Relaxed structures: Pbam Bi2Al4O9(100) on Fm-3m GeTe(110)

1 cell of Bi2Al4O9(100) on 2 of GeTe(110), with [001] along [001]; the film is strained by +4.7% and +3.8% in the plane and −2.9% along its normal. The learned potential PET-MAD placed the film on the substrate, for up to three pairs of terminations. DFT then relaxed up to 6 Å on each side of the interface, with the rest of the substrate held and the rest of the film rigid, and the same atoms of each slab alone.

The interface (20 Al, 10 Bi, 22 Ge, 45 O and 22 Te atoms), relaxed in r2SCAN+rVV10:
119
Lattice="0 5.9447 0 -8.4071 0 0 0 0 56" pbc="T T F"
Te -8.405 2.885 6.804
Te -4.201 2.885 6.804
Ge -8.404 0.172 7.098
Ge -4.2 0.172 7.098
Ge -6.302 3.04 8.692
Ge -2.098 3.04 8.692
Te -6.303 5.878 8.934
Te -2.099 5.878 8.934
Te -4.204 2.919 11.135
Te 0 2.919 11.135
Ge -8.405 0.193 11.217
Ge -4.202 0.193 11.217
Te -6.305 0 13.17
Te -2.102 0 13.17
Ge -6.305 2.972 13.17
Ge -2.102 2.972 13.17
Ge -4.204 0 15.272
Ge 0 0 15.272
Te -4.204 2.972 15.272
Te 0 2.972 15.272
Te -6.305 0 17.374
Te -2.102 0 17.374
Ge -6.305 2.972 17.374
Ge -2.102 2.972 17.374
Ge -4.204 0 19.476
Ge 0 0 19.476
Te -4.204 2.972 19.476
Te 0 2.972 19.476
Te -6.305 0 21.578
Te -2.102 0 21.578
Ge -6.305 2.972 21.578
Ge -2.102 2.972 21.578
Te -4.197 2.994 23.623
Te -0.015 3.014 23.602
Ge -4.395 0.056 23.759
Ge -8.384 0.115 23.897
Te -2.086 0.096 25.849
Te -6.34 5.936 25.79
Ge -1.962 3.194 25.851
Ge -6.435 2.745 25.954
Te -4.18 3.188 27.596
Te -0.093 2.822 27.963
Ge -1.234 0.388 28.465
Ge -3.722 1.069 29.107
Bi -5.875 4.97 29.407
O -4.15 4.836 30.716
O -3.962 1.747 30.798
O -6.258 3.331 30.951
O -6.356 0.327 31.094
Al -6.996 1.877 31.596
Al -4.503 3.329 31.78
Al -4.532 0.323 31.921
O -0.258 1.869 32.006
O -2.914 3.23 32.79
O -2.912 0.424 32.86
Al -1.759 1.833 32.943
O -5.525 1.86 32.851
O -5.101 4.8 33.021
Bi -7.324 4.802 33.134
Bi -3.09 4.771 34.321
O -0.91 4.803 34.493
Al -6.01 1.842 34.59
O -1.113 1.837 34.587
O -7.079 0.379 34.683
O -7.076 3.293 34.705
Al -0.399 0.424 35.607
O -4.606 1.83 35.605
Al -0.404 3.238 35.613
O -2.131 0.375 36.536
O -2.145 3.3 36.527
O -8.092 1.826 36.641
Al -3.225 1.836 36.679
O -8.263 4.793 36.707
Bi -6.085 4.819 36.854
Bi -1.884 4.814 38.093
O -4.061 4.793 38.241
Al -7.427 1.841 38.272
O -3.888 1.829 38.312
O -6.334 0.38 38.408
O -6.347 3.304 38.417
Al -4.605 0.425 39.342
O -0.401 1.839 39.344
Al -4.609 3.243 39.338
O -2.873 0.37 40.267
O -2.877 3.288 40.268
O -5.318 1.837 40.371
Al -1.783 1.829 40.415
O -5.151 4.819 40.441
Bi -7.327 4.791 40.589
Bi -3.122 4.793 41.827
Al -5.987 1.825 42.001
O -1.112 1.837 42.044
O -0.945 4.814 41.981
O -7.075 0.366 42.148
O -7.086 3.281 42.144
Al -0.399 0.424 43.076
O -4.606 1.83 43.074
Al -0.404 3.238 43.081
O -2.155 0.356 43.965
O -2.158 3.305 43.968
O -8.119 1.83 44.11
Al -3.202 1.829 44.103
O -8.313 4.8 44.19
Bi -6.136 4.804 44.378
Bi -1.935 4.807 45.525
Al -7.517 1.831 45.774
O -4.183 4.802 45.812
O -6.385 0.409 45.865
O -3.576 1.825 45.851
O -6.389 3.256 45.869
O -0.607 1.824 46.687
Al -4.864 0.376 46.928
Al -4.87 3.293 46.929
Al -2.258 1.829 47.142
O -5.202 1.834 47.846
O -2.804 3.351 47.846
O -2.811 0.313 47.854
O -5.122 4.805 48.089
Bi -3.382 4.8 49.192

The strained slab of Pbam Bi2Al4O9(100) alone (20 Al, 10 Bi and 45 O atoms), relaxed in r2SCAN+rVV10:
75
Lattice="0 5.9447 0 -8.4071 0 0 0 0 33.6" pbc="T T F"
Bi -5.919 4.747 6.951
O -6.752 3.224 7.967
O -4.167 4.563 8.061
O -4.067 1.676 8.346
O -6.354 0.214 8.427
Al -6.997 1.797 8.948
Al -4.283 0.146 9.149
Al -4.34 3.114 9.31
O -0.218 1.655 9.47
O -2.807 0.305 10.264
O -5.754 2.146 10.267
O -2.83 3.157 10.321
Al -1.692 1.736 10.39
O -5.013 4.805 10.366
Bi -7.25 4.77 10.63
Bi -3.071 4.748 11.793
O -1.093 1.82 12.048
Al -6.031 1.883 12.035
O -0.899 4.797 11.956
O -7.046 0.38 12.129
O -7.061 3.342 12.27
Al -0.407 0.422 13.069
O -4.614 1.828 13.067
Al -0.413 3.237 13.075
O -2.14 0.373 13.997
O -2.154 3.299 13.989
O -8.101 1.825 14.102
Al -3.233 1.835 14.14
O -8.272 4.791 14.168
Bi -6.094 4.818 14.315
Bi -1.893 4.813 15.555
Al -7.435 1.84 15.733
O -4.069 4.792 15.703
O -3.896 1.828 15.773
O -6.343 0.379 15.87
O -6.355 3.303 15.879
Al -4.613 0.424 16.803
O -0.41 1.837 16.806
Al -4.618 3.241 16.799
O -2.882 0.369 17.729
O -2.885 3.287 17.729
O -5.326 1.836 17.832
Al -1.792 1.828 17.877
O -5.159 4.817 17.902
Bi -7.336 4.79 18.05
Bi -3.13 4.792 19.289
O -0.954 4.813 19.442
Al -5.996 1.824 19.462
O -1.121 1.835 19.506
O -7.084 0.365 19.61
O -7.094 3.279 19.605
Al -0.407 0.422 20.537
O -4.614 1.828 20.535
Al -0.413 3.237 20.543
O -2.164 0.355 21.427
O -2.166 3.304 21.43
O -8.128 1.828 21.572
Al -3.21 1.827 21.565
O -8.322 4.799 21.651
Bi -6.144 4.803 21.84
Bi -1.943 4.805 22.986
Al -7.525 1.83 23.236
O -6.393 0.407 23.327
O -3.585 1.824 23.313
O -6.397 3.255 23.33
O -4.191 4.8 23.273
O -0.616 1.822 24.148
Al -4.873 0.374 24.389
Al -4.878 3.292 24.391
Al -2.267 1.828 24.603
O -2.819 0.312 25.316
O -5.21 1.832 25.307
O -2.813 3.35 25.308
O -5.13 4.804 25.55
Bi -3.391 4.799 26.653
